Relaxed structures: BiGa0.75Sc0.25O3/La0.5Y0.5ScO3 on KNbO3(001)

Each layer is strained to the substrate's lattice, and an alloy is one ordered cell. In a superlattice, the layers' middles were held while the interfaces relaxed.

Bulk BiGa0.75Sc0.25O3, strained in its (001) plane, started from a⁻a⁻c⁺ tilts (BiGa0.75Sc0.25O3), relaxed in r2SCAN:
{"group": "P-1", "cell": {"a": 5.652, "b": 5.652, "c": 7.695, "alpha": 90.28, "beta": 90.39, "gamma": 90.0}, "sites": [["Bi", "2i", 0.0037, 0.5564, 0.7409], ["Bi", "2i", 0.4828, 0.9602, 0.2344], ["Ga", "1a", 0, 0, 0], ["Ga", "1b", 0, 0, 0.5], ["Ga", "1e", 0.5, 0.5, 0], ["O", "2i", 0.0917, 0.9674, 0.7547], ["O", "2i", 0.1813, 0.6984, 0.4674], ["O", "2i", 0.2159, 0.7209, 0.0564], ["O", "2i", 0.2831, 0.1996, 0.4452], ["O", "2i", 0.3024, 0.2015, 0.0409], ["O", "2i", 0.4085, 0.4811, 0.7593], ["Sc", "1h", 0.5, 0.5, 0.5]]}

Bulk BiGa0.75Sc0.25O3, strained in its (001) plane, started from a⁻a⁻c⁻ tilts (BiGa0.75Sc0.25O3), relaxed in r2SCAN:
{"group": "P-1", "cell": {"a": 5.652, "b": 5.652, "c": 7.842, "alpha": 90.07, "beta": 90.84, "gamma": 90.0}, "sites": [["Bi", "2i", 0.0487, 0.498, 0.7801], ["Bi", "2i", 0.4374, 0.9995, 0.7275], ["Ga", "1a", 0, 0, 0], ["Ga", "1b", 0, 0, 0.5], ["Ga", "1e", 0.5, 0.5, 0], ["O", "2i", 0.0329, 0.9269, 0.7527], ["O", "2i", 0.1999, 0.7005, 0.0257], ["O", "2i", 0.2197, 0.2641, 0.5527], ["O", "2i", 0.2674, 0.2329, 0.9516], ["O", "2i", 0.2931, 0.8095, 0.4796], ["O", "2i", 0.4683, 0.5718, 0.7608], ["Sc", "1h", 0.5, 0.5, 0.5]]}

A superlattice of the two layers (11 Bi, 8 Ga, 7 La, 72 O, 16 Sc and 6 Y atoms), relaxed in r2SCAN:
120
Lattice="5.652 0 0 0 5.652 0 0.1458 -0.1043 47.2212" pbc="T T T"
O 3.947 1.08 0.299
O 4.435 4.099 0.355
O 0.556 0.2 1.855
Bi 0.108 2.446 1.933
O 2.286 2.884 1.9
Bi 3.036 5.46 1.861
O 4.05 1.079 3.43
O 4.617 3.963 3.572
Ga 0.044 5.617 3.848
Sc 2.864 2.828 3.855
O 1.029 1.678 4.102
O 1.617 4.487 4.291
Bi 0.044 3.102 5.703
O 3.387 2.67 5.847
O 5.169 5.446 5.813
Bi 2.796 0.2 5.898
O 1.27 1.542 7.261
O 1.76 4.477 7.38
Ga 2.879 2.788 7.695
Ga 0.053 5.614 7.695
O 3.998 1.099 8.01
O 4.488 4.035 8.129
O 2.375 2.886 9.547
Bi 2.989 5.38 9.499
O 0.584 0.137 9.582
Bi 0.088 2.46 9.689
O 4.129 1.074 11.121
O 4.705 3.892 11.292
Sc 2.906 2.769 11.542
Ga 0.08 5.595 11.542
O 1.106 1.647 11.793
O 1.683 4.465 11.964
Bi 0.071 3.079 13.396
O 3.436 2.653 13.538
O 5.227 5.401 13.503
Bi 2.822 0.158 13.586
O 1.337 1.495 14.953
O 1.845 4.44 15.067
Ga 2.924 2.737 15.372
Ga 0.104 5.588 15.394
O 4.099 1.073 15.734
O 4.649 3.919 15.77
O 2.418 2.854 17.204
Bi 2.959 5.341 17.243
O 0.661 0.078 17.282
Bi 5.703 2.513 17.284
O 4.129 1.015 18.835
O 4.698 3.886 18.86
Sc 2.95 2.746 19.195
Ga 0.116 5.54 19.218
O 1.775 4.438 19.536
O 1.222 1.553 19.608
Bi 0.155 2.9 21.148
O 5.286 5.414 21.14
La 2.908 0.123 21.169
O 3.545 2.573 21.194
O 1.261 1.622 22.711
O 1.93 4.505 22.873
Sc 2.95 2.73 23.237
Sc 0.149 5.528 23.193
O 4.139 1.069 23.631
O 4.69 3.835 23.711
O 0.694 0.217 25.194
Y 5.69 2.424 25.2
O 2.251 2.872 25.205
La 3.011 5.304 25.185
O 4.682 3.828 26.672
O 4.12 1.054 26.754
Sc 2.968 2.729 27.196
Sc 0.14 5.549 27.191
O 1.824 4.41 27.627
O 1.251 1.625 27.709
La 2.92 0.16 29.188
O 3.683 2.564 29.19
Y 0.234 3.01 29.189
O 5.234 5.229 29.19
O 1.252 1.624 30.664
O 1.831 4.407 30.749
Sc 2.972 2.722 31.184
Sc 0.146 5.548 31.184
O 4.113 1.036 31.619
O 4.692 3.819 31.704
O 0.704 0.216 33.189
Y 5.708 2.436 33.189
O 2.261 2.883 33.189
La 3.022 5.287 33.189
O 4.692 3.819 34.673
O 4.113 1.036 34.759
Sc 2.972 2.722 35.193
Sc 0.146 5.548 35.193
O 1.831 4.407 35.628
O 1.252 1.624 35.714
La 2.921 0.157 37.198
O 3.683 2.561 37.198
Y 0.236 3.008 37.198
O 5.24 5.228 37.198
O 1.253 1.623 38.678
O 1.829 4.407 38.766
Sc 2.971 2.721 39.198
Sc 0.146 5.55 39.201
O 4.113 1.037 39.634
O 4.689 3.822 39.726
O 0.706 0.221 41.202
Y 5.704 2.437 41.206
O 2.26 2.88 41.199
La 3.02 5.286 41.204
O 4.701 3.818 42.708
O 4.117 1.039 42.761
Sc 0.15 -0.095 43.207
Sc 2.965 2.712 43.193
O 1.842 4.415 43.617
O 1.256 1.63 43.73
La 2.915 0.122 45.224
O 3.663 2.558 45.189
Y 0.226 3.016 45.201
O 5.254 5.272 45.21
O 1.193 1.536 46.716
O 1.661 4.313 46.689
Sc 2.981 2.752 47.141
Ga 5.794 5.518 47.121
